Relaxed surfaces of SnMgI4 (P-3m1)

Miller indices refer to the conventional cell with roughly a = 4.3 Å, c = 28.1 Å. A slab's termination, or an adsorbate's site, needn't be the most stable one. Unless it was free, the lattice is the bulk crystal's, which may come from another functional.

A (0001) slab (8 I, 2 Mg and 2 Sn atoms), relaxed in r2SCAN+rVV10:
12
Lattice="4.2868 0 0 -2.1434 3.7125 0 0 0 38.9144" pbc="T T F"
I 2.143 1.237 7.16
Mg 0 0 8.783
I 0 2.475 10.407
I 2.143 1.237 13.85
Sn 0 0 15.811
I 0 2.475 17.774
I 2.143 1.237 21.141
Sn 0 0 23.103
I 0 2.475 25.065
I 2.143 1.237 28.508
Mg 0 0 30.132
I 0 2.475 31.754

A (0001) slab (8 I, 2 Mg and 2 Sn atoms), relaxed in r2SCAN+rVV10:
12
Lattice="4.2868 0 0 -2.1434 3.7125 0 0 0 39.049" pbc="T T F"
I 2.143 1.237 7.16
Sn 0 0 9.123
I 0 2.475 11.084
I 2.143 1.237 14.527
Mg 0 0 16.151
I 0 2.475 17.774
I 2.143 1.237 21.275
Mg 0 0 22.898
I 0 2.475 24.522
I 2.143 1.237 27.965
Sn 0 0 29.926
I 0 2.475 31.889

A (01-12) slab (32 I, 8 Mg and 8 Sn atoms), relaxed in r2SCAN+rVV10:
48
Lattice="4.2868 0 0 0 29.0606 0 0 0 28.3753" pbc="T T F"
I 2.143 1.2 6.982
I 0 15.979 7.107
Sn 0 3.245 7.666
Mg 2.143 17.458 8.21
I 2.143 5.611 8.589
I 2.143 23.273 8.629
I 0 19.539 8.68
I 0 9.498 9.037
Sn 0 25.326 9.261
Mg 2.143 10.928 10.193
I 2.143 27.678 10.236
I 0 2.289 10.462
I 0 13.001 10.714
I 2.143 16.727 10.916
Sn 2.143 4.566 11.397
Mg 0 18.718 11.464
I 2.143 20.628 12.103
I 0 24.371 12.061
I 0 6.639 12.255
I 2.143 10.165 12.914
Sn 2.143 26.639 13.034
Mg 0 12.147 13.489
I 0 28.729 13.884
I 2.143 14.059 14.132
I 0 17.847 14.243
I 2.143 3.177 14.491
Mg 2.143 19.759 14.887
Sn 0 5.267 15.341
I 0 21.741 15.461
I 2.143 25.267 16.121
I 2.143 7.535 16.314
I 0 11.278 16.272
Mg 2.143 13.189 16.911
Sn 0 27.34 16.978
I 0 15.18 17.459
I 2.143 18.905 17.661
I 2.143 0.557 17.913
I 0 4.228 18.139
Mg 0 20.978 18.183
Sn 2.143 6.58 19.114
I 2.143 22.408 19.338
I 0 8.633 19.746
I 2.143 12.367 19.695
I 0 26.295 19.787
Mg 0 14.448 20.166
Sn 2.143 28.661 20.709
I 2.143 15.927 21.268
I 0 1.645 21.393

A (10-10) slab (32 I, 8 Mg and 8 Sn atoms), relaxed in r2SCAN+rVV10:
48
Lattice="4.2868 0 0 0 28.096 0 0 0 27.9324" pbc="T T F"
I 0 1.646 6.894
I 0 22.27 6.909
I 0 9.303 7.217
I 0 16.114 7.183
Sn 2.143 24.149 7.956
Sn 2.143 3.429 8.089
Mg 2.143 10.379 8.713
Mg 2.143 17.199 8.668
I 0 26.297 9.325
I 0 5.447 9.647
I 0 19.051 9.726
I 0 12.221 9.784
I 2.143 1.749 10.521
I 2.143 22.66 10.511
I 2.143 8.868 11.082
I 2.143 15.72 11.055
Sn 0 24.707 11.869
Sn 0 3.676 12.057
Mg 0 17.47 12.144
Mg 0 10.591 12.193
I 2.143 26.529 13.193
I 2.143 19.131 13.301
I 2.143 5.463 13.432
I 2.143 12.239 13.365
I 0 22.633 14.5
I 0 8.965 14.631
I 0 15.858 14.567
I 0 1.567 14.739
Mg 2.143 17.505 15.739
Mg 2.143 10.626 15.789
Sn 2.143 24.42 15.875
Sn 2.143 3.39 16.064
I 0 12.376 16.877
I 0 19.228 16.85
I 0 5.436 17.421
I 0 26.347 17.412
I 2.143 15.875 18.148
I 2.143 9.046 18.206
I 2.143 22.649 18.286
I 2.143 1.799 18.607
Mg 0 17.717 19.219
Mg 0 10.897 19.265
Sn 0 24.667 19.844
Sn 0 3.947 19.977
I 2.143 11.983 20.75
I 2.143 18.793 20.715
I 2.143 5.826 21.024
I 2.143 26.45 21.038

A (0001) slab (16 I, 4 Mg and 4 Sn atoms), relaxed in r2SCAN+rVV10 with the first 12 atoms held:
24
Lattice="4.2868 0 0 -2.1434 3.7125 0 0 0 67.0105" pbc="T T F"
I 2.143 1.237 21.141
Sn 0 0 23.103
I 0 2.475 25.065
I 2.143 1.237 28.508
Mg 0 0 30.132
I 0 2.475 31.754
I 2.143 1.237 35.256
Mg 0 0 36.879
I 0 2.475 38.503
I 2.143 1.237 41.946
Sn 0 0 43.907
I 0 2.475 45.87
I 2.143 1.237 7.16
Mg 0 0 8.783
I 0 2.475 10.407
I 2.143 1.237 13.85
Sn 0 0 15.811
I 0 2.475 17.774
I 2.143 1.237 49.237
Sn 0 0 51.199
I 0 2.475 53.161
I 2.143 1.237 56.604
Mg 0 0 58.228
I 0 2.475 59.85
